Relaxed structures: I4/mmm In(101) on P-31c Ti3O(0001)

7 cells of In(101) on 3 of Ti3O(0001), with [1-5-1] along [1-100]; the film is strained by +1.5% and +0.9% in the plane and −1.8% along its normal. The learned potential PET-MAD placed the film on the substrate, for up to three pairs of terminations. DFT then relaxed up to 6 Å on each side of the interface, with the rest of the substrate held and the rest of the film rigid, and the same atoms of each slab alone.

The interface (In35O18Ti54), relaxed in r2SCAN+rVV10:
107
Lattice="0 8.8802 0 -7.6904 -4.4401 0 0 0 40.32" pbc="T T F"
O -5.133 -2.96 7.425
O -5.132 -0.001 7.427
O -0.005 -0.001 7.427
O -2.57 1.48 7.425
O -2.568 4.439 7.427
O -0.006 5.92 7.425
Ti -6.802 -3.024 8.373
Ti -4.348 -1.478 8.371
Ti -6.805 0.066 8.373
Ti -1.678 0.066 8.373
Ti -4.239 1.416 8.373
Ti -6.912 2.962 8.371
Ti -1.785 2.962 8.371
Ti -4.242 4.506 8.373
Ti -1.675 5.856 8.373
Ti -5.994 -1.464 10.635
Ti -3.429 -0.024 10.635
Ti -5.958 1.481 10.637
Ti -0.831 1.481 10.637
Ti -3.43 2.976 10.635
Ti -5.992 4.416 10.635
Ti -0.865 4.416 10.635
Ti -3.394 5.921 10.637
Ti -0.867 7.416 10.635
O -5.128 -0.001 11.866
O -0.002 -0.001 11.866
O -5.127 2.959 11.873
O 0 2.959 11.873
O -2.565 4.439 11.866
O -2.563 7.399 11.873
Ti -6.864 -2.958 13.126
Ti -4.257 -1.457 13.126
Ti -6.824 -0.025 13.126
Ti -1.697 -0.025 13.126
Ti -4.3 1.482 13.126
Ti -6.82 2.983 13.126
Ti -1.693 2.983 13.126
Ti -4.261 4.415 13.126
Ti -1.737 5.923 13.126
Ti -5.95 -1.488 15.341
Ti -3.426 0.024 15.343
Ti -6.005 1.447 15.338
Ti -0.864 1.456 15.344
Ti -3.386 2.963 15.341
Ti -5.991 4.461 15.347
Ti -0.871 4.467 15.343
Ti -3.436 5.892 15.346
Ti -0.828 7.399 15.347
O -7.681 -4.433 16.603
O -5.125 -2.957 16.603
O -5.128 -0.011 16.588
O -2.55 1.488 16.587
O -2.563 4.448 16.602
O -0.005 5.913 16.595
Ti -6.819 0.006 17.849
Ti -4.26 1.464 17.8
Ti -6.865 2.952 17.841
Ti -6.808 -2.977 17.873
Ti -4.279 -1.471 17.858
Ti -1.677 0.049 17.862
Ti -1.741 2.975 17.853
Ti -4.263 4.475 17.862
Ti -1.69 5.9 17.868
Ti -3.397 0.053 20.01
Ti -5.946 1.481 19.98
Ti -3.429 2.955 20.003
Ti -5.926 -1.474 20.081
Ti -0.848 1.557 20.069
Ti -6.017 4.392 20.061
Ti -0.81 4.453 20.082
Ti -3.405 5.919 20.078
Ti -0.878 7.42 20.072
In -4.281 1.543 22.433
In -7.44 1.608 22.449
In -2.805 -1.324 22.495
In -0.162 0.087 22.499
In -2.535 4.17 22.506
In -5.094 5.671 22.522
In -7.49 -1.359 22.57
In -4.385 3.499 25.001
In -3.274 0.244 25.081
In -5.527 -2.143 25.244
In -6.528 0.864 25.166
In -1.165 2.646 25.217
In -2.176 5.924 25.169
In -7.55 3.949 25.331
In -7.123 -2.956 27.866
In -4.925 -0.419 27.866
In -2.728 2.119 27.866
In -6.024 2.753 27.866
In -0.531 4.656 27.866
In -3.827 5.29 27.866
In -1.629 7.827 27.866
In -3.432 -1.685 30.44
In -6.728 -1.051 30.44
In -1.234 0.852 30.44
In -4.53 1.486 30.44
In -2.333 4.023 30.44
In -5.629 4.658 30.44
In -0.136 6.561 30.44
In -5.247 -2.312 33.117
In -3.05 0.225 33.117
In -6.346 0.86 33.117
In -0.853 2.763 33.117
In -4.149 3.397 33.117
In -7.444 4.031 33.117
In -1.951 5.934 33.117

The strained slab of I4/mmm In(101) alone (In35), relaxed in r2SCAN+rVV10:
35
Lattice="0 8.8802 0 -7.6904 -4.4401 0 0 0 24" pbc="T T F"
In -3.368 -1.246 6.711
In -6.664 -0.612 6.711
In -1.171 1.291 6.711
In -4.467 1.925 6.711
In -2.27 4.463 6.711
In -5.566 5.097 6.711
In -0.072 7 6.711
In -5.249 -2.075 9.368
In -3.052 0.463 9.368
In -6.348 1.097 9.368
In -0.855 3 9.368
In -4.151 3.634 9.368
In -7.447 4.269 9.368
In -1.954 6.171 9.368
In -7.08 -2.785 11.985
In -1.587 -0.882 11.985
In -4.882 -0.248 11.985
In -2.685 2.289 11.985
In -5.981 2.924 11.985
In -0.488 4.827 11.985
In -3.784 5.461 11.985
In -3.389 -1.514 14.56
In -6.685 -0.88 14.56
In -1.192 1.023 14.56
In -4.487 1.657 14.56
In -2.29 4.194 14.56
In -5.586 4.829 14.56
In -0.093 6.731 14.56
In -5.204 -2.141 17.237
In -3.007 0.396 17.237
In -6.303 1.031 17.237
In -0.81 2.933 17.237
In -4.106 3.568 17.237
In -7.402 4.202 17.237
In -1.908 6.105 17.237

The interface (In35O18Ti54), relaxed in r2SCAN+rVV10:
107
Lattice="0 8.8802 0 -7.6904 -4.4401 0 0 0 40.32" pbc="T T F"
O -5.131 0.002 7.19
O -0.004 0.002 7.19
O -2.568 4.442 7.19
Ti -6.867 -3.014 8.198
Ti -4.31 -1.425 8.195
Ti -6.778 0 8.193
Ti -1.651 0 8.193
Ti -4.304 1.426 8.198
Ti -6.874 3.015 8.195
Ti -1.747 3.015 8.195
Ti -4.214 4.44 8.193
Ti -1.74 5.866 8.198
Ti -5.993 -1.463 10.402
Ti -3.432 -0.026 10.404
Ti -5.959 1.477 10.403
Ti -0.832 1.477 10.403
Ti -3.429 2.977 10.402
Ti -5.996 4.414 10.404
Ti -0.869 4.414 10.404
Ti -3.395 5.917 10.403
Ti -0.866 7.417 10.402
O -5.13 -0.001 11.634
O -0.003 -0.001 11.634
O -5.127 2.958 11.643
O 0.001 2.958 11.643
O -2.566 4.439 11.634
O -2.563 7.399 11.643
Ti -6.864 -2.958 12.895
Ti -4.257 -1.457 12.895
Ti -6.824 -0.025 12.895
Ti -1.697 -0.025 12.895
Ti -4.3 1.482 12.895
Ti -6.82 2.983 12.895
Ti -1.693 2.983 12.895
Ti -4.261 4.415 12.895
Ti -1.737 5.923 12.895
Ti -5.954 -1.482 15.113
Ti -3.43 0.025 15.113
Ti -5.998 1.457 15.113
Ti -0.871 1.457 15.113
Ti -3.39 2.958 15.113
Ti -5.993 4.465 15.113
Ti -0.866 4.465 15.113
Ti -3.434 5.897 15.113
Ti -0.827 7.398 15.113
O -5.128 -2.958 16.363
O -5.124 0.003 16.362
O 0.001 0.001 16.364
O -7.689 1.484 16.365
O -2.561 1.487 16.364
O -2.561 4.443 16.366
Ti -6.828 -2.98 17.625
Ti -4.295 -1.478 17.62
Ti -6.818 0.026 17.624
Ti -1.694 0.033 17.628
Ti -4.258 1.466 17.621
Ti -6.858 2.964 17.625
Ti -1.727 2.97 17.628
Ti -4.257 4.472 17.626
Ti -1.693 5.904 17.631
Ti -6.03 -1.486 19.823
Ti -3.4 -0.041 19.822
Ti -5.956 1.535 19.827
Ti -3.461 2.972 19.831
Ti -5.956 4.409 19.832
Ti -0.802 4.417 19.839
Ti -3.379 5.977 19.841
Ti -0.899 7.436 19.837
Ti -0.835 1.552 19.851
O -7.676 -1.461 20.807
O -2.557 -1.465 20.795
O -5.126 2.97 20.795
In -5.167 -0.015 22.34
In -7.683 -4.372 22.394
In -2.599 1.467 22.42
In -2.514 4.428 22.383
In -5.099 5.923 22.398
In -7.677 1.525 22.472
In -5.1 2.933 23.7
In -2.614 -1.358 23.986
In -5.987 -0.758 25.239
In -0.386 1.255 25.218
In -1.397 4.265 25.248
In -4.372 5.295 25.38
In -7.559 2.629 25.524
In -3.507 1.226 25.668
In -4.385 -2.444 28.107
In -7.681 -1.81 28.107
In -2.188 0.093 28.107
In -5.484 0.727 28.107
In -3.287 3.264 28.107
In -6.582 3.899 28.107
In -1.089 5.802 28.107
In -6.187 -3.077 30.681
In -3.99 -0.539 30.681
In -7.286 0.095 30.681
In -1.793 1.998 30.681
In -5.089 2.632 30.681
In -2.892 5.169 30.681
In -0.694 7.707 30.681
In -5.806 -1.166 33.358
In -0.312 0.737 33.358
In -3.608 1.371 33.358
In -6.904 2.006 33.358
In -1.411 3.909 33.358
In -4.707 4.543 33.358
In -2.51 7.08 33.358
